Relaxed surfaces of Mn3SbBi2 (P63/mmc)

Miller indices refer to the conventional cell with roughly a = 4.3 Å, c = 17.7 Å. A slab's termination, or an adsorbate's site, needn't be the most stable one. Unless it was free, the lattice is the bulk crystal's, which may come from another functional.

A (10-10) slab (12 Bi, 18 Mn and 6 Sb atoms, net moment 70.9 μB), relaxed in r2SCAN:
36
Lattice="4.2464 0 0 0 18.0255 0 0 0 24.2667" pbc="T T F"
Bi 0 1.595 7.181
Bi 0 7.418 7.181
Sb 0 13.519 7.379
Mn 2.123 0.126 8.441
Mn 2.123 8.887 8.441
Mn 2.123 2.997 8.544
Mn 2.123 6.016 8.544
Mn 2.123 12.115 8.534
Mn 2.123 14.924 8.534
Sb 0 4.506 9.604
Bi 0 10.476 9.557
Bi 0 16.563 9.557
Bi 2.123 1.507 10.994
Bi 2.123 7.506 10.994
Sb 2.123 13.519 10.986
Mn 0 0 12.133
Mn 0 3.057 12.144
Mn 0 5.956 12.144
Mn 0 9.013 12.133
Mn 0 12.07 12.123
Mn 0 14.968 12.123
Sb 2.123 4.506 13.28
Bi 2.123 10.519 13.273
Bi 2.123 16.519 13.273
Bi 0 1.463 14.71
Bi 0 7.55 14.71
Sb 0 13.519 14.663
Mn 2.123 3.102 15.733
Mn 2.123 5.911 15.733
Mn 2.123 12.009 15.722
Mn 2.123 15.029 15.722
Mn 2.123 9.139 15.825
Mn 2.123 17.899 15.825
Sb 0 4.506 16.888
Bi 0 10.608 17.085
Bi 0 16.431 17.085

A (21-30) slab (32 Bi, 48 Mn and 16 Sb atoms, net moment 186 μB), relaxed in r2SCAN with the first 36 atoms held:
96
Lattice="11.235 0 0 0 18.0255 0 0 0 25.5798" pbc="T T F"
Bi 8.025 1.516 10.937
Bi 8.025 7.497 10.937
Sb 8.025 13.519 10.937
Mn 10.433 0 11.4
Mn 10.433 3.064 11.4
Mn 10.433 5.949 11.4
Mn 10.433 9.013 11.4
Mn 10.433 12.077 11.4
Mn 10.433 14.961 11.4
Sb 1.605 4.506 11.863
Bi 1.605 10.529 11.863
Bi 1.605 16.51 11.863
Bi 4.013 1.516 12.327
Bi 4.013 7.497 12.327
Sb 4.013 13.519 12.327
Mn 6.42 0 12.79
Mn 6.42 3.064 12.79
Mn 6.42 5.949 12.79
Mn 6.42 9.013 12.79
Mn 6.42 12.077 12.79
Mn 6.42 14.961 12.79
Sb 8.828 4.506 13.253
Bi 8.828 10.529 13.253
Bi 8.828 16.51 13.253
Bi 0 1.516 13.717
Bi 0 7.497 13.717
Sb 0 13.519 13.717
Mn 2.408 0 14.18
Mn 2.408 3.064 14.18
Mn 2.408 5.949 14.18
Mn 2.408 9.013 14.18
Mn 2.408 12.077 14.18
Mn 2.408 14.961 14.18
Sb 4.815 4.506 14.643
Bi 4.815 10.529 14.643
Bi 4.815 16.51 14.643
Bi 2.897 10.583 7.531
Bi 2.897 16.454 7.531
Sb 2.737 4.506 7.693
Bi 4.708 1.569 7.866
Bi 4.707 7.443 7.866
Sb 4.781 13.518 8.056
Mn 6.951 0.06 8.782
Mn 6.951 8.952 8.782
Mn 6.948 3.029 8.854
Mn 6.947 5.983 8.854
Bi 9.303 10.495 8.873
Mn 6.967 12.069 8.873
Mn 6.966 14.968 8.873
Bi 9.303 16.542 8.873
Sb 9.257 4.506 9.04
Mn 0.748 10.681 9.14
Mn 0.748 16.365 9.14
Mn 0.653 4.508 9.249
Bi 0.717 1.489 9.348
Bi 0.717 7.526 9.348
Sb 0.807 13.522 9.524
Mn 3.198 0.073 9.852
Mn 3.205 2.995 9.934
Mn 3.205 6.017 9.934
Mn 3.197 8.94 9.852
Mn 3.257 12.115 9.943
Mn 3.256 14.923 9.942
Sb 5.438 4.506 10.597
Bi 5.455 10.483 10.597
Bi 5.454 16.555 10.598
Bi 7.385 1.471 14.982
Bi 7.386 7.542 14.982
Sb 7.402 13.519 14.983
Mn 9.583 3.102 15.637
Mn 9.584 5.911 15.638
Mn 9.635 12.008 15.646
Mn 9.635 15.03 15.646
Mn 9.642 9.085 15.728
Mn 9.643 17.953 15.728
Sb 0.798 4.509 16.056
Bi 0.888 10.501 16.232
Bi 0.888 16.538 16.231
Mn 0.952 13.52 16.331
Mn 0.857 1.668 16.439
Mn 0.857 7.352 16.439
Sb 3.583 13.519 16.539
Bi 3.537 1.483 16.706
Mn 5.873 3.057 16.707
Mn 5.874 5.955 16.707
Bi 3.537 7.529 16.707
Mn 5.892 12.042 16.726
Mn 5.893 14.996 16.726
Mn 5.889 9.073 16.798
Mn 5.889 17.965 16.798
Sb 8.059 4.505 17.524
Bi 8.132 10.582 17.714
Bi 8.133 16.456 17.713
Sb 10.103 13.518 17.887
Bi 9.943 1.571 18.049
Bi 9.943 7.441 18.049

A (10-16) slab (20 Bi, 30 Mn and 10 Sb atoms, net moment 120.2 μB), relaxed in r2SCAN:
60
Lattice="4.2464 0 0 0 28.4919 0 0 0 24.5633" pbc="T T F"
Bi 2.123 9.27 7.13
Bi 2.123 28.337 7.179
Sb 2.123 18.775 7.289
Mn 0 11.147 7.637
Mn 0 20.536 7.609
Mn 0 1.692 7.716
Mn 2.123 6.437 7.684
Bi 2.123 22.655 7.736
Mn 2.123 25.539 7.695
Bi 2.123 13.201 7.823
Mn 2.123 16.061 7.798
Sb 2.123 3.653 7.923
Bi 0 6.621 9.573
Sb 0 16.124 9.626
Bi 0 25.652 9.572
Mn 0 3.711 9.841
Mn 0 22.751 9.758
Mn 2.123 8.57 9.9
Mn 0 13.292 9.882
Mn 2.123 17.998 9.971
Mn 2.123 27.604 9.97
Sb 0 0.909 10.413
Bi 0 10.426 10.392
Bi 0 19.901 10.391
Sb 2.123 13.273 11.839
Bi 2.123 22.798 11.783
Bi 2.123 3.771 11.864
Mn 2.123 0.921 12.253
Mn 0 5.708 12.282
Mn 2.123 10.495 12.31
Mn 0 15.15 12.26
Mn 2.123 19.954 12.282
Mn 0 24.758 12.303
Bi 2.123 7.645 12.7
Sb 2.123 26.635 12.724
Bi 2.123 17.109 12.781
Bi 0 0.989 14.172
Sb 0 10.507 14.15
Bi 0 20.007 14.172
Mn 2.123 12.303 14.594
Mn 2.123 21.91 14.593
Mn 2.123 2.845 14.663
Mn 0 7.704 14.723
Mn 0 26.616 14.681
Mn 0 17.156 14.805
Sb 0 23.783 14.937
Bi 0 4.795 14.99
Bi 0 14.256 14.991
Sb 2.123 7.762 16.641
Bi 2.123 26.707 16.74
Mn 0 9.724 16.847
Bi 2.123 17.253 16.827
Mn 2.123 23.846 16.765
Mn 0 0.268 16.926
Mn 2.123 4.979 16.879
Mn 2.123 14.369 16.868
Mn 0 19.372 16.954
Sb 2.123 21.133 17.274
Bi 2.123 2.146 17.433
Bi 2.123 11.57 17.384

A (11-22) slab (20 Bi, 30 Mn and 10 Sb atoms, net moment 117.5 μB), relaxed in r2SCAN:
60
Lattice="7.355 0 0 0 18.519 0 0 0 24.7932" pbc="T T F"
Bi 2.641 10.408 7.362
Bi 1.234 1.117 7.675
Mn 0.088 11.686 8.025
Sb 5.034 12.972 8.15
Sb 5.862 3.966 8.334
Mn 3.591 2.426 8.36
Bi 2.347 15.942 8.639
Bi 1.154 6.831 8.789
Mn 7.287 14.462 8.851
Mn 3.577 5.297 9.042
Mn 0.168 17.61 9.249
Mn 3.544 8.29 9.276
Bi 4.925 0.306 9.431
Bi 5.941 9.683 9.491
Mn 1.251 9.737 9.588
Mn 7.155 2.05 9.947
Mn 3.71 11.294 9.996
Sb 1.296 12.643 10.411
Mn 3.801 14.054 10.408
Sb 2.227 3.428 10.504
Mn 7.175 4.885 10.637
Bi 6.112 15.695 11.028
Mn 3.508 17.018 11.05
Bi 4.84 6.503 11.212
Mn 0.08 7.781 11.328
Bi 1.171 0.063 11.708
Mn 3.695 1.469 11.915
Bi 2.525 9.313 11.974
Mn 7.262 10.744 12.053
Sb 6.036 2.926 12.397
Sb 4.879 12.185 12.397
Mn 7.262 13.626 12.74
Bi 2.525 15.058 12.819
Mn 3.695 4.383 12.878
Bi 1.171 5.789 13.086
Mn 0.08 16.589 13.465
Bi 4.84 17.868 13.581
Mn 3.508 7.352 13.743
Bi 6.112 8.675 13.765
Mn 7.175 0.966 14.156
Sb 2.227 2.423 14.289
Mn 3.801 10.316 14.385
Sb 1.296 11.728 14.382
Mn 7.155 3.801 14.846
Mn 3.71 13.076 14.798
Mn 1.251 14.634 15.205
Bi 5.941 14.688 15.302
Bi 4.925 5.545 15.362
Mn 0.168 6.761 15.544
Mn 3.544 16.081 15.517
Mn 3.577 0.554 15.751
Mn 7.287 9.908 15.942
Bi 1.154 17.539 16.004
Bi 2.347 8.428 16.154
Mn 3.591 3.425 16.433
Sb 5.862 1.886 16.459
Sb 5.034 11.398 16.643
Mn 0.088 12.685 16.768
Bi 1.234 4.734 17.118
Bi 2.641 13.963 17.432

A (10-13) slab (32 Bi, 48 Mn and 16 Sb atoms, net moment 190.3 μB), relaxed in r2SCAN:
96
Lattice="8.4929 0 0 2.1232 21.1338 0 0 0 27.069" pbc="T T F"
Mn 6.373 5.549 7.749
Mn 8.471 12.451 7.813
Mn 6.371 19.635 7.876
Bi 6.35 2.904 8.383
Bi 6.404 16.995 8.397
Bi 2.128 3.038 8.464
Bi 2.098 17.225 8.488
Sb 8.464 9.94 8.616
Sb 4.266 10.069 8.677
Mn 8.523 1.143 8.891
Mn 4.175 15.367 8.913
Mn 4.204 1.147 9.017
Bi 4.094 6.359 9.005
Bi 8.647 6.381 8.992
Mn 2.171 8.328 9.006
Bi 2.271 13.374 8.977
Bi 6.194 13.389 8.973
Mn 8.564 15.245 8.951
Mn 6.314 8.222 9.065
Sb 4.167 20.495 9.089
Sb 8.574 20.48 9.093
Mn 4.251 3.78 10.31
Mn 8.483 3.78 10.273
Mn 4.258 17.938 10.336
Mn 8.484 17.932 10.346
Mn 2.126 10.798 10.378
Mn 6.363 10.792 10.376
Bi 4.246 1.252 11.805
Bi 8.493 1.267 11.764
Sb 2.13 8.321 11.812
Sb 6.365 8.301 11.82
Bi 4.241 15.396 11.77
Bi 8.495 15.373 11.761
Mn 8.491 6.435 11.929
Mn 2.12 13.444 11.895
Mn 6.37 13.451 11.868
Mn 4.247 20.412 11.939
Mn 8.492 20.418 11.929
Mn 4.247 6.427 11.961
Bi 2.116 4.464 12.177
Bi 6.375 4.47 12.188
Bi 4.25 11.511 12.247
Bi 8.488 11.509 12.244
Sb 2.123 18.549 12.199
Sb 6.372 18.559 12.218
Mn 2.103 1.928 13.536
Mn 6.39 1.928 13.533
Mn 4.245 8.915 13.533
Mn 8.498 8.907 13.522
Mn 2.118 16.083 13.547
Mn 6.371 16.074 13.536
Bi 2.128 13.481 14.825
Bi 6.366 13.478 14.823
Sb 4.244 6.431 14.851
Sb 8.493 6.44 14.87
Bi 4.241 20.52 14.881
Bi 8.5 20.525 14.892
Mn 2.124 4.572 15.14
Mn 6.369 4.577 15.13
Mn 2.125 18.554 15.14
Mn 6.369 18.562 15.108
Mn 4.247 11.538 15.201
Mn 8.496 11.545 15.174
Sb 4.251 16.689 15.249
Bi 4.247 2.604 15.264
Bi 8.492 2.589 15.305
Bi 2.121 9.616 15.308
Bi 6.375 9.593 15.299
Sb 8.487 16.669 15.257
Mn 2.132 7.057 16.723
Mn 6.358 7.051 16.733
Mn 4.253 14.198 16.693
Mn 8.49 14.191 16.691
Mn 0.01 0.076 16.796
Mn 4.241 0.076 16.759
Sb 2.042 4.509 17.976
Sb 6.449 4.494 17.98
Mn 4.302 16.767 18.004
Mn 4.289 2.709 18.052
Mn 2.052 9.744 18.118
Bi 4.423 11.601 18.096
Bi 8.345 11.616 18.092
Mn 8.445 16.661 18.063
Bi 1.969 18.609 18.077
Bi 6.522 18.63 18.064
Mn 8.463 2.713 18.178
Mn 6.441 9.622 18.156
Sb 6.35 14.92 18.392
Sb 2.152 15.049 18.453
Bi 6.365 0.818 18.605
Bi 8.519 7.764 18.581
Bi 2.143 0.952 18.686
Bi 4.212 7.995 18.672
Mn 4.246 5.355 19.193
Mn 2.145 12.538 19.256
Mn 4.243 19.441 19.32

A (20-21) slab (24 Bi, 36 Mn and 12 Sb atoms, net moment 141.6 μB), relaxed in r2SCAN with the first 29 atoms held:
72
Lattice="4.2464 0 0 2.1232 36.2382 0 0 0 26.96" pbc="T T F"
Mn 2.123 29.574 11.351
Bi 2.123 6.836 11.495
Mn 2.123 32.444 11.643
Sb 4.246 21.918 11.802
Mn 2.123 35.492 11.954
Sb 2.123 12.827 12.107
Mn 4.246 2.302 12.265
Bi 4.246 27.909 12.413
Mn 4.246 5.172 12.558
Bi 2.123 18.819 12.718
Mn 4.246 8.22 12.869
Bi 4.246 33.859 13.02
Mn 4.246 11.268 13.18
Bi 2.123 24.769 13.325
Mn 4.246 14.138 13.473
Sb 2.123 3.612 13.631
Mn 4.246 17.186 13.783
Sb 2.123 30.76 13.936
Mn 4.246 20.234 14.094
Bi 2.123 9.604 14.242
Mn 4.246 23.104 14.387
Bi 4.246 0.513 14.547
Mn 4.246 26.152 14.698
Bi 2.123 15.554 14.849
Mn 4.246 29.201 15.009
Bi 4.246 6.463 15.154
Mn 4.246 32.07 15.302
Sb 2.123 21.545 15.46
Mn 4.246 35.119 15.613
Bi 4.246 1.2 7.286
Bi 4.246 7.108 7.737
Mn 4.246 35.855 8.454
Sb 4.246 13.186 8.554
Mn 2.123 2.528 8.693
Mn 2.123 5.562 8.952
Bi 4.246 19.322 8.986
Mn 2.123 8.464 9.129
Bi 2.123 34.232 9.365
Mn 2.123 11.665 9.553
Bi 4.246 25.105 9.609
Mn 2.123 14.48 9.84
Sb 4.246 3.957 9.888
Mn 2.123 17.703 10.066
Bi 4.246 9.93 10.434
Sb 4.246 31.081 10.402
Mn 2.123 20.569 10.495
Mn 2.123 23.54 10.784
Bi 2.123 0.861 11.009
Mn 2.123 26.454 11.018
Bi 4.246 16.003 11.053
Mn 2.123 1.977 15.88
Sb 4.246 12.419 15.88
Bi 2.123 27.495 15.992
Mn 2.123 4.776 16.169
Mn 2.123 7.898 16.546
Bi 4.246 18.378 16.507
Bi 2.123 33.662 16.717
Mn 2.123 10.797 16.818
Mn 2.123 13.816 17.105
Bi 4.246 24.403 17.092
Sb 4.246 3.256 17.177
Mn 2.123 16.686 17.497
Mn 2.123 19.891 17.725
Sb 4.246 30.214 17.677
Bi 4.246 9.22 17.979
Mn 2.123 22.692 18.018
Mn 2.123 25.836 18.376
Mn 2.123 31.642 18.5
Bi 4.246 15.087 18.599
Mn 2.123 28.647 18.618
Sb 4.246 21.174 19.016
Bi 4.246 27.135 19.821
